Relaxed structures from a DFT study of SiHF3 adsorbed on Ni/Si-terminated NiSi(111)

They can include metastable forms and reference structures, such as a clean host or a free molecule. Learned potentials proposed many of the starting structures, and made any amorphous part.

A slab (F3HNi42Si49), relaxed in rev-vdW-DF2 with the first 51 atoms held:
95
Lattice="12.2077 0 0 -3.6401 9.4845 0 0 0 27.5" pbc="T T F"
Si 10.925 0.632 6
Si 5.643 3.794 6
Si 0.36 6.955 6
Ni 10.224 2.833 6.214
Ni 4.942 5.995 6.214
Ni -0.341 9.156 6.214
Si 5.426 0.475 6.349
Si 0.144 3.637 6.349
Si 7.069 6.798 6.349
Si 1.746 1.488 6.425
Si 8.671 4.65 6.425
Si 3.389 7.811 6.425
Ni 3.874 2.291 6.56
Ni -1.409 5.453 6.56
Ni 5.516 8.614 6.56
Si 8.455 1.331 6.774
Si 3.172 4.492 6.774
Si -2.11 7.654 6.774
Ni 6.365 2.25 7.511
Ni 1.083 5.412 7.511
Ni 8.008 8.573 7.511
Ni -0.119 1.743 7.78
Ni 6.806 4.905 7.78
Ni 1.523 8.066 7.78
Si 9.998 2.662 8.517
Si 4.716 5.824 8.517
Si -0.567 8.985 8.517
Ni 2.372 1.702 8.731
Ni 9.297 4.863 8.731
Ni 4.015 8.025 8.731
Si 6.102 0.357 8.942
Si 4.499 2.505 8.866
Si 0.82 3.518 8.942
Si -0.783 5.667 8.866
Si 7.745 6.68 8.942
Si 6.142 8.828 8.866
Ni 8.229 1.16 9.077
Ni 2.947 4.321 9.077
Ni -2.336 7.483 9.077
Si 0.603 0.2 9.291
Si 7.528 3.361 9.291
Si 2.246 6.522 9.291
Ni 10.721 1.119 10.028
Ni 5.438 4.28 10.028
Ni 0.156 7.441 10.028
Ni 4.236 0.612 10.296
Ni -1.046 3.773 10.296
Ni 5.879 6.934 10.296
Si 2.147 1.531 11.033
Si 9.072 4.692 11.033
Si 3.789 7.854 11.033
Ni 6.723 0.556 11.228
Ni 1.442 3.716 11.223
Ni 8.366 6.878 11.227
Si 8.86 1.343 11.414
Si 3.578 4.505 11.413
Si -1.704 7.666 11.415
Si 5.171 2.367 11.488
Si -0.112 5.526 11.491
Si 6.813 8.688 11.49
Ni 0.38 0.004 11.571
Ni 7.307 3.166 11.573
Ni 2.023 6.327 11.573
Si -0.318 2.225 11.793
Si 6.606 5.386 11.795
Si 1.325 8.547 11.793
Ni 9.765 3.138 12.543
Ni 4.48 6.3 12.545
Ni -0.804 9.462 12.548
Ni 3.284 2.618 12.858
Ni -1.999 5.778 12.858
Ni 4.928 8.939 12.858
Si 6.558 0.29 13.635
Si 1.271 3.461 13.626
Si 8.195 6.617 13.633
Ni 5.722 2.529 13.717
Ni 0.432 5.691 13.72
Ni 7.358 8.852 13.72
Si 0.924 0.038 13.93
Si 7.857 3.208 13.936
Si 2.568 6.359 13.938
Si 9.497 1.248 14.031
Ni -0.499 1.867 13.987
Si 4.211 4.405 14.032
Ni 6.422 5.029 13.988
Si -1.071 7.567 14.033
Ni 1.141 8.188 13.985
Si 4.207 0.909 14.218
Si -1.087 4.07 14.239
Si 5.838 7.232 14.236
F 2.111 3.455 16.884
F 2.183 0.892 17.011
H 0.042 2.14 17.476
Si 1.499 2.189 17.624
F 1.911 2.276 19.152

A slab (F3HNi42Si49), relaxed in rev-vdW-DF2 with the first 51 atoms held:
95
Lattice="12.2077 0 0 -3.6401 9.4845 0 0 0 27.5" pbc="T T F"
Si 10.925 0.632 6
Si 5.643 3.794 6
Si 0.36 6.955 6
Ni 10.224 2.833 6.214
Ni 4.942 5.995 6.214
Ni -0.341 9.156 6.214
Si 5.426 0.475 6.349
Si 0.144 3.637 6.349
Si 7.069 6.798 6.349
Si 1.746 1.488 6.425
Si 8.671 4.65 6.425
Si 3.389 7.811 6.425
Ni 3.874 2.291 6.56
Ni -1.409 5.453 6.56
Ni 5.516 8.614 6.56
Si 8.455 1.331 6.774
Si 3.172 4.492 6.774
Si -2.11 7.654 6.774
Ni 6.365 2.25 7.511
Ni 1.083 5.412 7.511
Ni 8.008 8.573 7.511
Ni -0.119 1.743 7.78
Ni 6.806 4.905 7.78
Ni 1.523 8.066 7.78
Si 9.998 2.662 8.517
Si 4.716 5.824 8.517
Si -0.567 8.985 8.517
Ni 2.372 1.702 8.731
Ni 9.297 4.863 8.731
Ni 4.015 8.025 8.731
Si 6.102 0.357 8.942
Si 4.499 2.505 8.866
Si 0.82 3.518 8.942
Si -0.783 5.667 8.866
Si 7.745 6.68 8.942
Si 6.142 8.828 8.866
Ni 8.229 1.16 9.077
Ni 2.947 4.321 9.077
Ni -2.336 7.483 9.077
Si 0.603 0.2 9.291
Si 7.528 3.361 9.291
Si 2.246 6.522 9.291
Ni 10.721 1.119 10.028
Ni 5.438 4.28 10.028
Ni 0.156 7.441 10.028
Ni 4.236 0.612 10.296
Ni -1.046 3.773 10.296
Ni 5.879 6.934 10.296
Si 2.147 1.531 11.033
Si 9.072 4.692 11.033
Si 3.789 7.854 11.033
Ni 6.724 0.554 11.223
Ni 1.441 3.716 11.227
Ni 8.366 6.879 11.228
Si 8.86 1.344 11.413
Si 3.578 4.504 11.415
Si -1.705 7.666 11.414
Si 5.171 2.365 11.491
Si -0.112 5.526 11.49
Si 6.813 8.69 11.488
Ni 0.381 0.004 11.573
Ni 7.306 3.165 11.573
Ni 2.023 6.327 11.571
Si -0.319 2.225 11.795
Si 6.608 5.386 11.793
Si 1.325 8.548 11.793
Ni 9.762 3.138 12.545
Ni 4.478 6.301 12.548
Ni -0.8 9.461 12.543
Ni 3.283 2.616 12.858
Ni -1.997 5.777 12.858
Ni 4.926 8.941 12.858
Si 6.553 0.299 13.627
Si 1.269 3.455 13.633
Si 8.2 6.613 13.635
Ni 5.714 2.53 13.72
Ni 0.432 5.69 13.72
Ni 7.364 8.852 13.717
Si 0.932 0.046 13.936
Si 7.85 3.197 13.938
Si 2.566 6.362 13.93
Si 9.493 1.243 14.032
Ni -0.503 1.867 13.988
Si 4.211 4.405 14.033
Ni 6.424 5.026 13.985
Si -1.069 7.57 14.031
Ni 1.143 8.19 13.987
Si 4.195 0.909 14.239
Si -1.087 4.071 14.236
Si 5.85 7.232 14.218
F 7.378 0.289 16.888
F 3.815 7.21 17.008
H 1.671 8.453 17.475
Si 3.128 8.504 17.624
F 3.539 8.587 19.153

A slab (F3HNi42Si49), relaxed in rev-vdW-DF2 with the first 51 atoms held:
95
Lattice="12.2077 0 0 -3.6401 9.4845 0 0 0 27.5" pbc="T T F"
Si 10.925 0.632 6
Si 5.643 3.794 6
Si 0.36 6.955 6
Ni 10.224 2.833 6.214
Ni 4.942 5.995 6.214
Ni -0.341 9.156 6.214
Si 5.426 0.475 6.349
Si 0.144 3.637 6.349
Si 7.069 6.798 6.349
Si 1.746 1.488 6.425
Si 8.671 4.65 6.425
Si 3.389 7.811 6.425
Ni 3.874 2.291 6.56
Ni -1.409 5.453 6.56
Ni 5.516 8.614 6.56
Si 8.455 1.331 6.774
Si 3.172 4.492 6.774
Si -2.11 7.654 6.774
Ni 6.365 2.25 7.511
Ni 1.083 5.412 7.511
Ni 8.008 8.573 7.511
Ni -0.119 1.743 7.78
Ni 6.806 4.905 7.78
Ni 1.523 8.066 7.78
Si 9.998 2.662 8.517
Si 4.716 5.824 8.517
Si -0.567 8.985 8.517
Ni 2.372 1.702 8.731
Ni 9.297 4.863 8.731
Ni 4.015 8.025 8.731
Si 6.102 0.357 8.942
Si 4.499 2.505 8.866
Si 0.82 3.518 8.942
Si -0.783 5.667 8.866
Si 7.745 6.68 8.942
Si 6.142 8.828 8.866
Ni 8.229 1.16 9.077
Ni 2.947 4.321 9.077
Ni -2.336 7.483 9.077
Si 0.603 0.2 9.291
Si 7.528 3.361 9.291
Si 2.246 6.522 9.291
Ni 10.721 1.119 10.028
Ni 5.438 4.28 10.028
Ni 0.156 7.441 10.028
Ni 4.236 0.612 10.296
Ni -1.046 3.773 10.296
Ni 5.879 6.934 10.296
Si 2.147 1.531 11.033
Si 9.072 4.692 11.033
Si 3.789 7.854 11.033
Ni 6.724 0.554 11.223
Ni 1.441 3.716 11.227
Ni 8.366 6.879 11.228
Si 8.86 1.344 11.413
Si 3.578 4.504 11.415
Si -1.705 7.666 11.414
Si 5.171 2.364 11.491
Si -0.112 5.526 11.49
Si 6.813 8.69 11.488
Ni 0.381 0.004 11.573
Ni 7.306 3.165 11.573
Ni 2.023 6.327 11.571
Si -0.319 2.225 11.795
Si 6.607 5.386 11.793
Si 1.325 8.548 11.793
Ni 9.762 3.138 12.545
Ni 4.478 6.301 12.549
Ni -0.8 9.461 12.543
Ni 3.283 2.616 12.858
Ni -1.997 5.777 12.858
Ni 4.926 8.94 12.857
Si 6.553 0.299 13.627
Si 1.269 3.455 13.634
Si 8.2 6.613 13.635
Ni 5.714 2.53 13.72
Ni 0.432 5.69 13.72
Ni 7.364 8.852 13.717
Si 0.931 0.046 13.936
Si 7.85 3.197 13.938
Si 2.566 6.361 13.93
Si 9.493 1.243 14.032
Ni -0.503 1.867 13.988
Si 4.211 4.405 14.033
Ni 6.423 5.026 13.985
Si -1.069 7.57 14.031
Ni 1.143 8.19 13.987
Si 4.195 0.909 14.239
Si -1.087 4.07 14.236
Si 5.849 7.232 14.219
F 7.398 0.275 16.887
F 3.803 7.196 17.013
H 1.673 8.467 17.471
Si 3.13 8.5 17.624
F 3.538 8.581 19.153

A slab (F3HNi42Si49), relaxed in rev-vdW-DF2 with the first 51 atoms held:
95
Lattice="12.2077 0 0 -3.6401 9.4845 0 0 0 27.5" pbc="T T F"
Si 10.925 0.632 6
Si 5.643 3.794 6
Si 0.36 6.955 6
Ni 10.224 2.833 6.214
Ni 4.942 5.995 6.214
Ni -0.341 9.156 6.214
Si 5.426 0.475 6.349
Si 0.144 3.637 6.349
Si 7.069 6.798 6.349
Si 1.746 1.488 6.425
Si 8.671 4.65 6.425
Si 3.389 7.811 6.425
Ni 3.874 2.291 6.56
Ni -1.409 5.453 6.56
Ni 5.516 8.614 6.56
Si 8.455 1.331 6.774
Si 3.172 4.492 6.774
Si -2.11 7.654 6.774
Ni 6.365 2.25 7.511
Ni 1.083 5.412 7.511
Ni 8.008 8.573 7.511
Ni -0.119 1.743 7.78
Ni 6.806 4.905 7.78
Ni 1.523 8.066 7.78
Si 9.998 2.662 8.517
Si 4.716 5.824 8.517
Si -0.567 8.985 8.517
Ni 2.372 1.702 8.731
Ni 9.297 4.863 8.731
Ni 4.015 8.025 8.731
Si 6.102 0.357 8.942
Si 4.499 2.505 8.866
Si 0.82 3.518 8.942
Si -0.783 5.667 8.866
Si 7.745 6.68 8.942
Si 6.142 8.828 8.866
Ni 8.229 1.16 9.077
Ni 2.947 4.321 9.077
Ni -2.336 7.483 9.077
Si 0.603 0.2 9.291
Si 7.528 3.361 9.291
Si 2.246 6.522 9.291
Ni 10.721 1.119 10.028
Ni 5.438 4.28 10.028
Ni 0.156 7.441 10.028
Ni 4.236 0.612 10.296
Ni -1.046 3.773 10.296
Ni 5.879 6.934 10.296
Si 2.147 1.531 11.033
Si 9.072 4.692 11.033
Si 3.789 7.854 11.033
Ni 6.723 0.556 11.228
Ni 1.442 3.716 11.223
Ni 8.366 6.878 11.227
Si 8.86 1.343 11.414
Si 3.578 4.505 11.413
Si -1.704 7.666 11.415
Si 5.171 2.366 11.488
Si -0.112 5.526 11.491
Si 6.813 8.688 11.49
Ni 0.38 0.004 11.571
Ni 7.306 3.166 11.573
Ni 2.023 6.327 11.573
Si -0.318 2.225 11.793
Si 6.606 5.386 11.795
Si 1.325 8.547 11.793
Ni 9.765 3.138 12.543
Ni 4.48 6.3 12.545
Ni -0.804 9.462 12.548
Ni 3.284 2.617 12.858
Ni -1.999 5.777 12.858
Ni 4.928 8.939 12.858
Si 6.558 0.29 13.635
Si 1.271 3.461 13.627
Si 8.195 6.617 13.633
Ni 5.721 2.529 13.717
Ni 0.432 5.691 13.72
Ni 7.358 8.852 13.72
Si 0.924 0.038 13.93
Si 7.857 3.208 13.936
Si 2.568 6.358 13.938
Si 9.497 1.247 14.031
Ni -0.499 1.867 13.987
Si 4.211 4.405 14.032
Ni 6.422 5.028 13.988
Si -1.071 7.567 14.033
Ni 1.141 8.188 13.985
Si 4.207 0.909 14.218
Si -1.087 4.07 14.239
Si 5.839 7.232 14.236
F 2.108 3.447 16.891
F 2.172 0.883 17.011
H 0.032 2.136 17.467
Si 1.488 2.181 17.624
F 1.891 2.262 19.154

A slab (F3HNi42Si49), relaxed in rev-vdW-DF2 with the first 51 atoms held:
95
Lattice="12.2077 0 0 -3.6401 9.4845 0 0 0 27.5" pbc="T T F"
Si 10.925 0.632 6
Si 5.643 3.794 6
Si 0.36 6.955 6
Ni 10.224 2.833 6.214
Ni 4.942 5.995 6.214
Ni -0.341 9.156 6.214
Si 5.426 0.475 6.349
Si 0.144 3.637 6.349
Si 7.069 6.798 6.349
Si 1.746 1.488 6.425
Si 8.671 4.65 6.425
Si 3.389 7.811 6.425
Ni 3.874 2.291 6.56
Ni -1.409 5.453 6.56
Ni 5.516 8.614 6.56
Si 8.455 1.331 6.774
Si 3.172 4.492 6.774
Si -2.11 7.654 6.774
Ni 6.365 2.25 7.511
Ni 1.083 5.412 7.511
Ni 8.008 8.573 7.511
Ni -0.119 1.743 7.78
Ni 6.806 4.905 7.78
Ni 1.523 8.066 7.78
Si 9.998 2.662 8.517
Si 4.716 5.824 8.517
Si -0.567 8.985 8.517
Ni 2.372 1.702 8.731
Ni 9.297 4.863 8.731
Ni 4.015 8.025 8.731
Si 6.102 0.357 8.942
Si 4.499 2.505 8.866
Si 0.82 3.518 8.942
Si -0.783 5.667 8.866
Si 7.745 6.68 8.942
Si 6.142 8.828 8.866
Ni 8.229 1.16 9.077
Ni 2.947 4.321 9.077
Ni -2.336 7.483 9.077
Si 0.603 0.2 9.291
Si 7.528 3.361 9.291
Si 2.246 6.522 9.291
Ni 10.721 1.119 10.028
Ni 5.438 4.28 10.028
Ni 0.156 7.441 10.028
Ni 4.236 0.612 10.296
Ni -1.046 3.773 10.296
Ni 5.879 6.934 10.296
Si 2.147 1.531 11.033
Si 9.072 4.692 11.033
Si 3.789 7.854 11.033
Ni 6.725 0.555 11.221
Ni 1.442 3.716 11.227
Ni 8.366 6.879 11.229
Si 8.861 1.344 11.414
Si 3.579 4.505 11.415
Si -1.705 7.666 11.414
Si 5.171 2.365 11.491
Si -0.111 5.526 11.49
Si 6.814 8.69 11.487
Ni 0.382 0.004 11.573
Ni 7.306 3.166 11.573
Ni 2.023 6.327 11.572
Si -0.318 2.225 11.795
Si 6.607 5.386 11.793
Si 1.325 8.548 11.792
Ni 9.764 3.138 12.545
Ni -0.801 9.461 12.544
Ni 4.477 6.301 12.55
Ni 3.284 2.617 12.858
Ni -1.996 5.776 12.857
Ni 4.928 8.941 12.858
Si 6.55 0.296 13.617
Si 1.271 3.458 13.633
Si 8.202 6.611 13.636
Ni 5.717 2.53 13.72
Ni 0.433 5.691 13.72
Ni 7.366 8.851 13.717
Si 0.932 0.045 13.937
Si 7.853 3.202 13.937
Si 2.566 6.362 13.935
Si 9.497 1.246 14.032
Ni -0.499 1.867 13.987
Si 4.211 4.405 14.035
Ni 6.423 5.027 13.986
Si -1.069 7.568 14.031
Ni 1.141 8.191 13.984
Si 4.197 0.912 14.236
Si -1.085 4.07 14.236
Si 5.852 7.232 14.213
H 7.354 0.561 16.627
F 3.93 7.555 16.931
Si 3.357 8.923 17.506
F 1.785 8.779 17.65
F 3.971 9.132 18.952
